Relaxed structures from a DFT study of O on N's site next to a vacancy of N in BN (F-43m)

They can include metastable forms and reference structures, such as a clean host or a free molecule. Learned potentials proposed many of the starting structures, and made any amorphous part.

A periodic cell (B128N126O), relaxed in r2SCAN:
255
Lattice="-7.2192 7.2192 7.2192 7.2192 -7.2192 7.2192 7.2192 7.2192 -7.2192" pbc="T T T"
N 6.303 6.308 -4.52
B 5.402 5.408 -3.611
B 8.992 5.38 -3.631
B 7.197 7.203 -3.625
B 5.409 9.019 -3.613
N 4.507 2.704 -2.704
N 8.118 2.706 -2.704
N 6.306 4.503 -2.708
N 4.506 6.313 -2.708
N 8.108 6.296 -2.741
N 6.311 8.112 -2.716
N 4.512 9.924 -2.709
B 3.606 1.803 -1.8
B 7.214 1.802 -1.798
B 10.826 1.809 -1.807
B 1.801 3.608 -1.802
B 5.406 3.603 -1.8
B 9.02 3.615 -1.809
B 3.605 5.41 -1.803
B 7.205 5.4 -1.811
B 1.804 7.217 -1.803
B 5.409 7.215 -1.809
B 3.609 9.02 -1.808
B 1.808 10.829 -1.809
N 4.507 0.899 -0.894
N 8.113 0.901 -0.894
N 11.726 0.906 -0.905
N 2.704 2.702 -0.895
N 6.312 2.705 -0.896
N 9.923 2.714 -0.907
N 0.902 4.508 -0.899
N 4.508 4.509 -0.899
N 8.12 4.517 -0.908
N 2.707 6.312 -0.898
N 6.317 6.314 -0.911
N 0.91 8.12 -0.896
N 4.512 8.119 -0.904
N 2.71 9.922 -0.907
N 0.907 11.734 -0.907
B 3.602 -0.001 0.008
B 7.204 -0.001 0.016
B 10.823 0.001 -0.002
B 1.801 1.8 0.006
B 5.405 1.803 0.015
B 9.02 1.807 -0.001
B 12.626 1.809 -0.006
B -0.002 3.61 0.001
B 3.607 3.604 0.009
B 7.217 3.61 0
B 1.805 5.409 0.007
B 5.413 5.412 0
B 0.013 7.217 0.014
B 3.61 7.216 0.001
B 1.808 9.02 0.001
B 0.008 10.83 0.001
B 3.609 10.819 -0.009
B 1.8 12.628 -0.015
N 4.483 -0.897 0.929
N 8.111 -0.904 0.907
N 2.701 0.886 0.921
N 6.291 0.905 0.928
N 9.922 0.904 0.9
N 13.525 0.901 0.894
N 0.9 2.701 0.908
N 4.505 2.707 0.912
N 8.122 2.71 0.899
N -0.901 4.509 0.907
N 2.707 4.503 0.914
N 6.318 4.516 0.9
N 0.911 6.312 0.913
N 4.513 6.316 0.902
N -0.877 8.121 0.928
N 2.71 8.119 0.906
N 0.907 9.922 0.906
N 2.702 11.714 0.886
N 0.883 13.529 0.882
B 7.203 -1.797 1.813
B 1.773 -0.021 1.771
B 9.018 0 1.805
B 12.622 -0.002 1.799
B -0.015 1.798 1.79
B 3.605 1.805 1.84
B 7.217 1.809 1.809
B 10.824 1.807 1.801
B 1.801 3.602 1.819
B 5.418 3.612 1.807
B 9.024 3.616 1.8
B 0.002 5.411 1.81
B 3.613 5.411 1.81
B 7.221 5.42 1.802
B -1.798 7.219 1.811
B 1.81 7.215 1.813
B 5.418 7.22 1.801
B 0.009 9.018 1.817
B 3.611 9.023 1.806
B 1.8 10.814 1.799
B -0.016 12.624 1.796
B 5.359 0.015 1.869
O 2.59 -1.015 2.595
N 4.483 -2.681 2.713
N 8.111 -2.703 2.706
N 6.29 -0.884 2.726
N 9.922 -0.906 2.704
N 0.888 0.868 2.687
N 8.12 0.904 2.708
N 11.725 0.901 2.704
N -0.903 2.698 2.705
N 2.705 2.682 2.739
N 6.338 2.724 2.704
N 9.926 2.711 2.703
N -2.706 4.511 2.707
N 0.904 4.504 2.715
N 4.516 4.513 2.709
N 8.13 4.522 2.702
N -0.899 6.312 2.713
N 2.71 6.313 2.713
N 6.32 6.323 2.703
N -2.707 8.121 2.709
N 0.909 8.118 2.718
N 4.514 8.123 2.706
N -0.906 9.92 2.712
N 2.706 9.925 2.709
N 0.883 11.711 2.701
N 4.461 0.967 2.79
B 3.602 -3.602 3.609
B 7.204 -3.594 3.609
B 10.823 -3.612 3.611
B 9.018 -1.805 3.61
B 5.359 -1.741 3.625
B 7.212 0.011 3.621
B 10.823 -0.003 3.607
B 1.768 1.744 3.568
B 5.437 1.848 3.619
B 9.023 1.806 3.608
B 0.006 3.595 3.605
B 3.631 3.609 3.632
B 7.233 3.623 3.608
B -1.802 5.41 3.611
B 1.809 5.408 3.618
B 5.422 5.42 3.61
B -3.609 7.221 3.609
B 0.002 7.215 3.617
B 3.611 7.218 3.612
B -1.808 9.02 3.613
B 1.806 9.021 3.615
B -0.013 10.815 3.61
B 3.564 0.541 4.151
N 4.507 -4.504 4.509
N 8.113 -4.504 4.512
N 2.701 -2.689 4.496
N 6.291 -2.682 4.515
N 9.922 -2.71 4.514
N 8.12 -0.902 4.514
N 6.33 0.916 4.526
N 9.926 0.9 4.51
N 0.922 2.661 4.502
N 8.13 2.713 4.511
N 4.597 2.779 4.525
N -4.509 4.515 4.51
N -0.896 4.5 4.513
N 2.714 4.505 4.515
N 6.342 4.537 4.512
N -2.706 6.315 4.514
N 0.903 6.311 4.518
N 4.513 6.319 4.512
N -4.513 8.125 4.512
N -0.904 8.118 4.518
N 2.706 8.121 4.516
N 4.461 -0.82 4.577
B 7.214 -5.408 5.412
B 5.405 -3.596 5.413
B 3.605 -1.77 5.415
B 7.217 -1.801 5.42
B 1.768 -0.042 5.355
B 3.806 1.74 5.35
B 0.002 1.793 5.403
B 7.228 1.811 5.421
B -1.803 3.605 5.414
B 1.834 3.572 5.406
B 5.449 3.643 5.422
B -3.608 5.415 5.414
B 0.004 5.404 5.419
B 3.612 5.413 5.418
B 7.228 5.426 5.409
B -1.807 7.217 5.421
B 1.801 7.217 5.421
B 5.411 7.223 5.411
B 5.437 0.009 5.458
N 8.118 -6.314 6.316
N 6.312 -4.506 6.315
N 4.505 -2.698 6.317
N 2.705 -0.871 6.292
N 6.338 -0.906 6.334
N 0.922 0.892 6.271
N -0.899 2.701 6.311
N 2.74 2.664 6.274
N 6.34 2.72 6.33
N -2.707 4.511 6.319
N 0.909 4.495 6.311
N 4.52 4.52 6.32
N -4.513 6.318 6.316
N -0.909 6.313 6.327
N 2.703 6.315 6.319
N 6.313 6.321 6.311
N 4.597 0.915 6.389
B 3.607 -3.601 7.214
B 1.801 -1.792 7.212
B 5.418 -1.803 7.222
B 0.006 -0.005 7.205
B 3.631 0.022 7.219
B -1.803 1.803 7.215
B 1.834 1.796 7.183
B 0.004 3.604 7.214
B 3.619 3.588 7.198
B -1.811 5.416 7.23
B 1.802 5.405 7.217
B 5.41 5.417 7.219
B 7.206 7.219 7.206
B 5.449 1.812 7.253
N 4.508 -4.509 8.119
N 2.707 -2.696 8.113
N 0.904 -0.896 8.114
N 4.516 -0.901 8.124
N -0.896 0.903 8.111
N 2.714 0.905 8.115
N -2.707 2.708 8.122
N 0.909 2.701 8.105
N 4.52 2.71 8.13
N -0.909 4.515 8.125
N 2.706 4.502 8.112
N 6.314 4.511 8.121
N 4.506 6.317 8.12
B 5.413 -3.61 9.022
B 3.613 -1.8 9.021
B 1.809 0.007 9.018
B 0.004 1.809 9.014
B 3.612 1.808 9.023
B -1.811 3.619 9.026
B 1.802 3.607 9.015
B 5.41 3.608 9.027
B -3.631 5.389 8.999
B 3.604 5.408 9.018
N 2.71 -0.897 9.923
N 0.903 0.908 9.921
N -0.909 2.716 9.923
N 2.703 2.709 9.925
N 4.506 4.51 9.927
B 3.61 -3.609 10.826
B 1.81 -1.797 10.825
B 0.002 0.007 10.825
B -1.807 1.811 10.827
B 1.801 1.811 10.827
N 0.909 -0.892 11.729
N -0.904 0.908 11.728
B 1.806 0.005 12.631
